Relaxed structures from a DFT study of the aqueous cleavage of the Si-H bond of Si(GeH3)(SiH3)(OH)-H (a cluster model of SiGe) by HF2⁻; 3 further explicit waters

They can include metastable forms and fragments. Learned potentials proposed many of the starting structures.

The reactants' complex (2 F, 1 Ge, 15 H, 4 O and 2 Si atoms, charge -1, singlet), relaxed in B3LYP-D4 in a continuum of water:
24
pbc="F F F"
O 0.262 0.452 -0.222
Si 1.622 0.633 0.726
Si 0.879 1.457 2.793
Ge 2.745 -1.47 0.964
H 2.563 1.607 0.1
F -3.46 -0.008 -1.467
F -2.237 -0.837 -3.213
O -2.018 -1.034 0.649
O 0.344 -0.808 -2.537
O -1.916 2.171 -0.754
H 0.336 -0.027 -1.103
H 0.139 2.737 2.63
H -0.024 0.47 3.441
H 2.044 1.692 3.686
H 4.049 -1.315 1.775
H 3.107 -2.061 -0.417
H 1.845 -2.489 1.693
H -2.844 -0.437 -2.375
H -1.189 -0.555 0.452
H -2.623 -0.724 -0.058
H -0.603 -0.865 -2.816
H 0.629 -1.726 -2.411
H -1.107 1.67 -0.521
H -2.544 1.466 -1.018

The products' complex (2 F, 1 Ge, 15 H, 4 O and 2 Si atoms, charge -1, singlet), relaxed in B3LYP-D4 in a continuum of water:
24
pbc="F F F"
O -0.462 1.686 0.798
Si 0.708 0.785 1.48
Si 2.491 2.208 2.057
Ge 1.362 -1.128 0.182
H 1.409 2.413 -2.247
F 0.129 0.161 2.89
F -2.274 0.567 -0.464
O -2.185 -2.945 -1.779
O -2.606 -1.722 0.757
O -1.238 -0.423 -2.644
H 0.972 2.198 -1.662
H 3.154 2.695 0.819
H 3.493 1.471 2.871
H 2.007 3.38 2.835
H 0.307 -2.25 0.235
H 2.69 -1.692 0.734
H 1.594 -0.74 -1.293
H -1.815 -2.133 -2.19
H -1.22 1.237 0.271
H -2.372 -2.652 -0.86
H -1.77 -1.884 1.22
H -2.485 -0.83 0.33
H -1.612 -0.001 -1.822
H -0.278 -0.398 -2.518

An intermediate (2 F, 1 Ge, 15 H, 4 O and 2 Si atoms, charge -1, singlet), relaxed in B3LYP-D4 in a continuum of water:
24
pbc="F F F"
O -0.266 0.977 -0.031
Si 0.034 0.372 -1.798
Si -2.227 -0.181 -2.162
Ge 1.532 -1.339 -1.018
H 0.558 1.736 -2.07
F -1.36 3.076 0.185
F 0.359 -0.08 -3.502
O -1.357 -0.837 1.741
O 0.925 -0.64 3.265
O 1.929 1.271 1.557
H 1.163 1.219 0.927
H -2.822 0.658 -3.244
H -2.357 -1.596 -2.618
H -3.106 -0.03 -0.967
H 1.058 -2.026 0.286
H 1.762 -2.471 -2.051
H 2.94 -0.77 -0.695
H -0.881 2.138 0.09
H -0.718 0.33 0.565
H -2.096 -0.473 2.251
H -0.585 -0.825 2.36
H 1.459 -1.445 3.187
H 1.376 0.024 2.685
H 2.678 0.913 1.056
